Relaxed structures: Fd-3m NdMg2(100) on F-43m BP(100)

1 cell of NdMg2(100) on 4 of BP(100), with [01-1] along [01-1]; the film is strained by +4.6% and +4.6% in the plane and −2.8% along its normal. The learned potential PET-MAD placed the film on the substrate, for up to three pairs of terminations. DFT then relaxed up to 6 Å on each side of the interface, with the rest of the substrate held and the rest of the film rigid, and the same atoms of each slab alone.

The interface (40 B, 12 Mg, 6 Nd and 40 P atoms), relaxed in r2SCAN+rVV10:
98
Lattice="0 6.4021 0 -6.4021 0 0 0 0 50.4" pbc="T T F"
P -3.2 1.593 7.605
P -6.401 4.794 7.605
B -4.329 1.6 9.074
B -2.072 1.602 9.078
B -5.274 4.803 9.078
B -1.128 4.801 9.074
P -4.801 0 10.054
P -1.599 0 10.052
P -4.8 3.201 10.052
P -1.599 3.201 10.054
B -6.401 0.044 11.208
B -6.401 3.156 11.209
B -3.2 3.245 11.208
B -3.2 6.357 11.209
P -3.2 1.6 12.32
P -6.401 4.801 12.32
P 0 1.599 12.359
P -3.201 4.801 12.359
B -4.802 1.601 13.471
B -1.601 1.601 13.471
B -4.802 4.802 13.471
B -1.601 4.802 13.471
P -4.802 0 14.603
P -1.601 0 14.603
P -4.802 3.201 14.603
P -1.601 3.201 14.603
B -3.201 0 15.735
B 0 0 15.735
B -3.201 3.201 15.735
B 0 3.201 15.735
P -3.201 1.601 16.866
P 0 1.601 16.866
P -3.201 4.802 16.866
P 0 4.802 16.866
B -4.802 1.601 17.998
B -1.601 1.601 17.998
B -4.802 4.802 17.998
B -1.601 4.802 17.998
P -4.802 0 19.13
P -1.601 0 19.13
P -4.802 3.201 19.13
P -1.601 3.201 19.13
B -3.201 0 20.262
B 0 0 20.262
B -3.201 3.201 20.262
B 0 3.201 20.262
P -3.201 1.601 21.393
P 0 1.601 21.393
P -3.201 4.802 21.393
P 0 4.802 21.393
B -4.802 1.601 22.525
B -1.601 1.601 22.525
B -4.802 4.802 22.525
B -1.601 4.802 22.525
P -4.802 0 23.657
P -1.601 0 23.657
P -4.802 3.201 23.657
P -1.601 3.201 23.657
B -0.005 0 24.792
B -3.201 3.221 24.784
B -0.005 3.201 24.792
B -3.201 6.382 24.785
P -3.21 1.601 25.852
P -0.012 1.601 25.923
P -0.006 4.801 25.936
P -3.211 4.801 25.988
B -4.762 1.601 26.981
B -1.669 1.601 27.002
B -4.859 4.801 27.121
B -1.562 4.801 27.119
P -4.81 0.076 28.208
P -1.639 0.063 28.23
P -4.808 3.124 28.21
P -1.638 3.138 28.232
B 0 0.676 29.179
B -6.401 2.522 29.18
B -3.254 3.257 29.312
B -3.255 6.347 29.306
P -3.31 4.806 30.52
Mg -2.427 1.597 30.693
P -6.277 1.597 30.937
Nd -0.421 4.795 30.941
Mg -4.142 0.033 32.471
Mg -4.134 3.168 32.469
Nd -0.758 1.601 33.62
Mg -5.687 4.8 34.467
Mg -2.38 4.802 34.492
Nd -3.985 1.601 35.545
Mg -0.796 0 36.64
Mg -0.796 3.201 36.64
Nd -4.002 4.8 37.714
Mg -2.402 1.602 38.747
Mg -5.586 1.601 38.772
Nd -0.811 4.804 39.865
Mg -3.97 3.208 40.932
Mg -3.969 6.39 40.93
Nd -0.833 1.592 41.781
Mg -1.999 4.795 42.807

The strained slab of Fd-3m NdMg2(100) alone (12 Mg and 6 Nd atoms), relaxed in r2SCAN+rVV10:
18
Lattice="0 6.4021 0 -6.4021 0 0 0 0 25.6" pbc="T T F"
Mg -2.021 1.602 6.752
Nd -0.943 4.804 7.822
Mg -4.109 0.019 8.562
Mg -4.108 3.186 8.562
Nd -0.921 1.604 9.699
Mg -5.689 4.804 10.733
Mg -2.539 4.805 10.754
Nd -4.133 1.602 11.755
Mg -0.906 0.003 12.793
Mg -0.906 3.204 12.793
Nd -4.112 4.803 13.867
Mg -5.697 1.603 14.925
Mg -2.512 1.604 14.9
Nd -0.921 4.807 16.018
Mg -4.08 3.211 17.084
Mg -4.08 6.393 17.082
Nd -0.943 1.595 17.934
Mg -2.11 4.798 18.96

The interface (40 B, 12 Mg, 6 Nd and 40 P atoms), relaxed in r2SCAN+rVV10:
98
Lattice="0 6.4021 0 -6.4021 0 0 0 0 50.4" pbc="T T F"
P -3.2 1.593 7.505
P -6.401 4.794 7.505
B -4.329 1.6 8.975
B -2.072 1.602 8.978
B -5.274 4.803 8.978
B -1.128 4.801 8.975
P -4.801 0 9.955
P -1.599 0 9.953
P -4.8 3.201 9.953
P -1.599 3.201 9.955
B -6.401 0.044 11.108
B -6.401 3.156 11.11
B -3.2 3.245 11.108
B -3.2 6.357 11.11
P -3.2 1.6 12.221
P -6.401 4.801 12.221
P 0 1.599 12.26
P -3.201 4.801 12.26
B -4.802 1.601 13.372
B -1.601 1.601 13.372
B -4.802 4.802 13.372
B -1.601 4.802 13.372
P -4.802 0 14.504
P -1.601 0 14.504
P -4.802 3.201 14.504
P -1.601 3.201 14.504
B -3.201 0 15.635
B 0 0 15.635
B -3.201 3.201 15.635
B 0 3.201 15.635
P -3.201 1.601 16.767
P 0 1.601 16.767
P -3.201 4.802 16.767
P 0 4.802 16.767
B -4.802 1.601 17.899
B -1.601 1.601 17.899
B -4.802 4.802 17.899
B -1.601 4.802 17.899
P -4.802 0 19.031
P -1.601 0 19.031
P -4.802 3.201 19.031
P -1.601 3.201 19.031
B -3.201 0 20.162
B 0 0 20.162
B -3.201 3.201 20.162
B 0 3.201 20.162
P -3.201 1.601 21.294
P 0 1.601 21.294
P -3.201 4.802 21.294
P 0 4.802 21.294
B -4.802 1.601 22.426
B -1.601 1.601 22.426
B -4.802 4.802 22.426
B -1.601 4.802 22.426
P -4.802 0 23.558
P -1.601 0 23.558
P -4.802 3.201 23.558
P -1.601 3.201 23.558
B 0 0.015 24.691
B -3.201 3.219 24.69
B 0 3.183 24.692
B -3.201 6.383 24.69
P -3.199 1.599 25.773
P 0 4.801 25.776
P -6.401 1.598 25.879
P -3.201 4.801 25.878
B -4.71 1.6 26.965
B -1.689 1.599 26.966
B -4.89 4.801 26.967
B -1.511 4.801 26.965
P -4.787 3.202 28.138
P -1.612 3.203 28.136
P -4.788 6.4 28.14
P -1.611 6.398 28.139
B -6.401 0.661 29.055
B -6.401 2.547 29.053
B -3.2 3.91 29.061
B -3.201 5.688 29.064
P -0.013 1.605 30.759
P -3.219 4.786 30.824
Nd -0.046 4.812 30.827
Mg -1.758 1.633 32.547
Mg -4.693 1.635 32.562
Nd -3.232 4.833 33.625
Mg -0.031 3.28 34.499
Mg -0.03 6.383 34.5
Nd -3.225 1.632 35.531
Mg -4.831 4.83 36.674
Mg -1.63 4.83 36.674
Nd -0.029 1.628 37.726
Mg -3.233 0.032 38.782
Mg -3.232 3.225 38.781
Nd -0.033 4.834 39.967
Mg -4.807 1.63 40.912
Mg -1.653 1.626 40.907
Nd -3.227 4.835 41.865
Mg -0.03 0 42.885
Mg -0.033 3.26 42.886

The strained slab of Fd-3m NdMg2(100) alone (12 Mg and 6 Nd atoms), relaxed in r2SCAN+rVV10:
18
Lattice="0 6.4021 0 -6.4021 0 0 0 0 25.6" pbc="T T F"
Nd -0.038 4.824 7.311
Mg -4.802 1.624 7.978
Mg -1.675 1.624 7.979
Nd -3.239 4.825 9.112
Mg -0.037 0.035 10.137
Mg -0.037 3.213 10.137
Nd -3.238 1.625 11.084
Mg -4.838 4.826 12.194
Mg -1.637 4.826 12.194
Nd -0.036 1.625 13.246
Mg -3.24 0.028 14.303
Mg -3.239 3.221 14.301
Nd -0.04 4.83 15.487
Mg -4.814 1.626 16.432
Mg -1.66 1.623 16.427
Nd -3.234 4.831 17.386
Mg -0.04 3.256 18.406
Mg -0.037 6.398 18.405

The interface (40 B, 12 Mg, 6 Nd and 40 P atoms), relaxed in r2SCAN+rVV10:
98
Lattice="0 6.4021 0 -6.4021 0 0 0 0 48" pbc="T T F"
B -3.207 3.197 6.955
B -0.006 6.398 6.955
P -3.199 1.452 7.232
P -0.001 1.741 7.23
P -6.4 4.653 7.232
P -3.202 4.942 7.23
B -4.802 1.599 8.426
B -1.598 1.602 8.428
B -4.799 4.803 8.428
B -1.601 4.8 8.426
P -4.797 0 9.571
P -1.602 0 9.57
P -4.803 3.201 9.57
P -1.596 3.201 9.571
B -3.2 0.001 10.696
B 0 0 10.696
B -6.401 3.202 10.696
B -3.201 3.201 10.696
P -3.201 1.601 11.827
P 0 1.601 11.827
P -3.201 4.802 11.827
P 0 4.802 11.827
B -4.802 1.601 12.958
B -1.601 1.601 12.958
B -4.802 4.802 12.958
B -1.601 4.802 12.958
P -4.802 0 14.09
P -1.601 0 14.09
P -4.802 3.201 14.09
P -1.601 3.201 14.09
B -3.201 0 15.222
B 0 0 15.222
B -3.201 3.201 15.222
B 0 3.201 15.222
P -3.201 1.601 16.354
P 0 1.601 16.354
P -3.201 4.802 16.354
P 0 4.802 16.354
B -4.802 1.601 17.485
B -1.601 1.601 17.485
B -4.802 4.802 17.485
B -1.601 4.802 17.485
P -4.802 0 18.617
P -1.601 0 18.617
P -4.802 3.201 18.617
P -1.601 3.201 18.617
B -3.201 0 19.749
B 0 0 19.749
B -3.201 3.201 19.749
B 0 3.201 19.749
P -3.201 1.601 20.881
P 0 1.601 20.881
P -3.201 4.802 20.881
P 0 4.802 20.881
B -4.802 1.601 22.012
B -1.601 1.601 22.012
B -4.802 4.802 22.012
B -1.601 4.802 22.012
P -4.801 0.006 23.147
P -1.601 0.006 23.147
P -4.806 3.197 23.147
P -1.595 3.196 23.145
B -3.201 0.015 24.284
B 0 0.004 24.278
B -3.199 3.199 24.259
B -0.002 3.193 24.302
P -3.2 1.63 25.423
P -0.002 1.578 25.448
P -3.199 4.792 25.376
P -0.001 4.816 25.411
B -4.777 4.8 26.512
B -1.626 4.815 26.519
B -4.788 1.594 26.584
B -1.615 1.6 26.592
P -4.865 3.257 27.702
P -1.524 3.272 27.701
P -4.708 6.342 27.681
P -1.689 6.353 27.706
B -6.397 3.413 28.832
Mg -3.185 2.128 29.078
B -3.225 6.259 29.084
Nd -6.366 0.697 29.71
Mg -1.567 4.144 30.4
Mg -4.803 4.154 30.388
Nd -3.192 0.491 31.762
Mg -6.391 2.331 32.719
Mg -6.391 5.445 32.757
Nd -3.192 3.812 33.601
Mg -4.791 0.644 34.803
Mg -1.59 0.644 34.803
Nd -6.389 3.851 35.877
Mg -3.191 2.25 36.91
Mg -3.19 5.435 36.934
Nd -6.394 0.659 38.028
Mg -4.798 3.818 39.094
Mg -1.577 3.818 39.092
Nd -3.182 0.681 39.944
Mg -6.385 1.848 40.97
